Relaxed structures from a DFT study of these cases:
- MoO2Cl2 adsorbed on a full inhibitor layer of C6H6 (bound by C6H6 → C6H5* + ½ H2; 2.6 per nm²) on bare Mo(110)
- the reaction MoO2Cl2 → MoO2Cl* + Cl* at a full inhibitor layer of C6H6 (bound by C6H6 → C6H5* + ½ H2; 2.6 per nm²) on bare Mo(110)
- the reaction MoO2Cl2 → MoO2Cl2* (between the inhibitors) at a full inhibitor layer of C6H6 (bound by C6H6 → C6H5* + ½ H2; 2.6 per nm²) on bare Mo(110)
- MoO2Cl2 adsorbed on a full inhibitor layer of C6H6 (bound by C6H6 → C6H5* + ½ H2; 2.6 per nm²), less one molecule per cell, on bare Mo(110)
- the reaction MoO2Cl2 → MoO2Cl* + Cl* at a full inhibitor layer of C6H6 (bound by C6H6 → C6H5* + ½ H2; 2.6 per nm²), less one molecule per cell, on bare Mo(110)

They can include metastable forms and reference structures, such as a clean host or a free molecule. Learned potentials proposed many of the starting structures, and made any amorphous part.

A slab (C18Cl2H15Mo89O2), relaxed in r2SCAN+rVV10 with the first 44 atoms held:
126
Lattice="12.9631 0 0 -6.1003 11.8623 0 0 0 22.5" pbc="T T F"
Mo 6.482 0 6
Mo 9.15 0.539 6
Mo 11.819 1.078 6
Mo 1.525 1.618 6
Mo 4.194 2.157 6
Mo 6.863 2.696 6
Mo 9.532 3.235 6
Mo -0.762 3.774 6
Mo 1.906 4.314 6
Mo 4.575 4.853 6
Mo 7.244 5.392 6
Mo -3.05 5.931 6
Mo -0.381 6.47 6
Mo 2.288 7.01 6
Mo 4.957 7.549 6
Mo 7.625 8.088 6
Mo -2.669 8.627 6
Mo 0 9.166 6
Mo 2.669 9.706 6
Mo 5.338 10.245 6
Mo -4.957 10.784 6
Mo -2.288 11.323 6
Mo 0 0 8.223
Mo 2.669 0.539 8.223
Mo 5.338 1.078 8.223
Mo 8.007 1.618 8.223
Mo 10.676 2.157 8.223
Mo 0.381 2.696 8.223
Mo 3.05 3.235 8.223
Mo 5.719 3.774 8.223
Mo 8.388 4.314 8.223
Mo -1.906 4.853 8.223
Mo 0.763 5.392 8.223
Mo 3.431 5.931 8.223
Mo 6.1 6.47 8.223
Mo 8.769 7.01 8.223
Mo -1.525 7.549 8.223
Mo 1.144 8.088 8.223
Mo 3.813 8.627 8.223
Mo 6.482 9.166 8.223
Mo -3.813 9.706 8.223
Mo -1.144 10.245 8.223
Mo 1.525 10.784 8.223
Mo 4.194 11.323 8.223
Mo 1.545 1.618 10.441
Mo 4.188 2.17 10.436
Mo 6.859 2.711 10.44
Mo 7.258 5.398 10.448
Mo -0.366 6.432 10.449
Mo 2.284 7.039 10.43
Mo -2.689 8.61 10.425
Mo 2.658 9.743 10.412
Mo -4.937 10.741 10.408
Mo 6.482 0.038 10.486
Mo 9.151 0.544 10.538
Mo 11.808 1.083 10.465
Mo 9.536 3.253 10.493
Mo -0.757 3.75 10.469
Mo 1.924 4.315 10.463
Mo 4.604 4.853 10.462
Mo -3.039 5.959 10.471
Mo 4.933 7.539 10.465
Mo 7.577 8.076 10.451
Mo 0.004 9.184 10.478
Mo 5.323 10.22 10.466
Mo -2.285 11.322 10.463
Mo 0.041 0.004 12.463
Mo 2.721 0.565 12.586
Mo 5.379 1.039 12.631
Mo 3.068 3.2 12.596
Mo 5.718 3.801 12.564
Mo 8.429 4.285 12.599
Mo 0.766 5.403 12.585
Mo 8.745 7.085 12.644
Mo -1.489 7.617 12.642
Mo 1.13 8.08 12.576
Mo 3.759 8.584 12.618
Mo -3.845 9.719 12.585
Mo -1.186 10.264 12.605
Mo 8.008 1.742 12.734
Mo 0.45 2.683 12.682
Mo 3.384 5.87 12.65
Mo 6.451 9.192 12.672
Mo 4.168 11.211 12.694
Mo 10.738 2.174 12.815
Mo -1.891 4.818 12.768
Mo 6.151 6.478 12.787
Mo 1.611 10.672 12.788
O 5.867 10.913 14.057
C -0.054 11.537 14.154
C -2.978 6.833 14.315
C 4.224 7.341 14.281
C 6.619 1.03 14.542
Mo 12.391 0.96 14.64
C 4.205 4.919 14.743
C 5.69 5.038 14.68
C 9.983 5.413 14.712
C -0.551 5.58 14.67
C 5.612 7.477 14.746
Cl -4.064 11.241 14.745
C 8.042 1.027 14.822
O 10.81 1.845 14.822
C 3.488 6.159 14.783
C -0.578 7.054 14.771
C -1.871 7.658 14.801
C 0.474 10.375 14.821
C 2.595 11.571 14.753
H 6.255 4.148 14.975
C -1.729 4.818 15.011
H 0.39 5.106 14.968
C 6.328 6.29 15.038
H 9.062 4.934 15.065
H 5.993 8.445 15.086
H -0.135 9.531 15.125
C 1.853 10.386 15.09
H 3.638 11.551 15.072
H 6.019 1.68 15.185
H 3.789 4.046 15.249
H -2.06 8.628 15.247
Cl 0.992 2.656 15.254
H 2.568 6.264 15.345
H 0.275 7.529 15.257
H 8.445 1.751 15.526
H -1.65 3.846 15.477
H 7.298 6.31 15.519
H 2.359 9.528 15.52

A slab (C18Cl2H15Mo89O2), relaxed in r2SCAN+rVV10 with the first 44 atoms held:
126
Lattice="12.9631 0 0 -6.1003 11.8623 0 0 0 22.5" pbc="T T F"
Mo 6.482 0 6
Mo 9.15 0.539 6
Mo 11.819 1.078 6
Mo 1.525 1.618 6
Mo 4.194 2.157 6
Mo 6.863 2.696 6
Mo 9.532 3.235 6
Mo -0.762 3.774 6
Mo 1.906 4.314 6
Mo 4.575 4.853 6
Mo 7.244 5.392 6
Mo -3.05 5.931 6
Mo -0.381 6.47 6
Mo 2.288 7.01 6
Mo 4.957 7.549 6
Mo 7.625 8.088 6
Mo -2.669 8.627 6
Mo 0 9.166 6
Mo 2.669 9.706 6
Mo 5.338 10.245 6
Mo -4.957 10.784 6
Mo -2.288 11.323 6
Mo 0 0 8.223
Mo 2.669 0.539 8.223
Mo 5.338 1.078 8.223
Mo 8.007 1.618 8.223
Mo 10.676 2.157 8.223
Mo 0.381 2.696 8.223
Mo 3.05 3.235 8.223
Mo 5.719 3.774 8.223
Mo 8.388 4.314 8.223
Mo -1.906 4.853 8.223
Mo 0.763 5.392 8.223
Mo 3.431 5.931 8.223
Mo 6.1 6.47 8.223
Mo 8.769 7.01 8.223
Mo -1.525 7.549 8.223
Mo 1.144 8.088 8.223
Mo 3.813 8.627 8.223
Mo 6.482 9.166 8.223
Mo -3.813 9.706 8.223
Mo -1.144 10.245 8.223
Mo 1.525 10.784 8.223
Mo 4.194 11.323 8.223
Mo 11.813 1.1 10.45
Mo 6.848 2.703 10.435
Mo -0.757 3.795 10.409
Mo 7.249 5.383 10.446
Mo 2.288 7.036 10.43
Mo -2.676 8.623 10.42
Mo 2.683 9.733 10.417
Mo -2.27 11.306 10.443
Mo 6.486 0.027 10.486
Mo 9.141 0.53 10.498
Mo 1.526 1.607 10.466
Mo 4.177 2.15 10.454
Mo 9.543 3.249 10.489
Mo 1.923 4.318 10.478
Mo 4.598 4.837 10.457
Mo -3.058 5.968 10.457
Mo -0.366 6.449 10.461
Mo 4.942 7.542 10.465
Mo 7.572 8.103 10.452
Mo 0.015 9.177 10.475
Mo 5.34 10.254 10.477
Mo -4.945 10.791 10.472
Mo 5.415 1.031 12.633
Mo 10.728 2.155 12.6
Mo 0.387 2.674 12.572
Mo 5.682 3.789 12.576
Mo 8.438 4.262 12.602
Mo 0.746 5.458 12.609
Mo 3.402 5.898 12.624
Mo 8.757 7.034 12.597
Mo 1.138 8.076 12.577
Mo 3.82 8.606 12.625
Mo 6.452 9.138 12.616
Mo -3.786 9.741 12.592
Mo -1.191 10.269 12.626
Mo 4.2 11.376 12.638
Mo 2.746 0.544 12.675
Mo 8.017 1.746 12.734
Mo 3.044 3.283 12.682
Mo -1.863 4.804 12.727
Mo -1.494 7.598 12.652
Mo 1.627 10.65 12.75
Mo 6.867 11.85 12.725
Mo 6.174 6.442 12.8
C 0.02 11.505 14.152
O 1.573 3.208 14.266
C -2.971 6.653 14.261
C 4.198 7.305 14.28
C 6.693 0.998 14.555
C 9.95 5.231 14.628
Cl 7.633 10.185 14.595
O 2.725 0.642 14.687
Mo 1.075 1.407 14.733
C 4.186 4.875 14.707
C 5.672 4.985 14.682
C -0.577 5.36 14.691
C 2.688 11.548 14.652
C 8.13 1.002 14.805
C 3.457 6.115 14.755
C -0.601 6.834 14.845
C 5.574 7.418 14.792
C -1.876 7.453 14.82
C 0.576 10.339 14.806
H 8.996 4.749 14.907
H 3.762 11.536 14.916
H 6.226 4.095 14.994
C -1.787 4.597 14.963
H 0.34 4.858 15.008
C 1.965 10.358 15.034
C 6.293 6.236 15.065
H -0.021 9.491 15.128
H 6.102 1.63 15.222
H 3.758 4.007 15.207
H 5.928 8.371 15.172
H 2.541 6.201 15.327
H -2.074 8.405 15.3
H -1.734 3.621 15.43
H 0.231 7.303 15.369
H 2.489 9.502 15.447
H 8.518 1.672 15.57
H 7.256 6.255 15.56
Cl -0.57 1.294 16.371
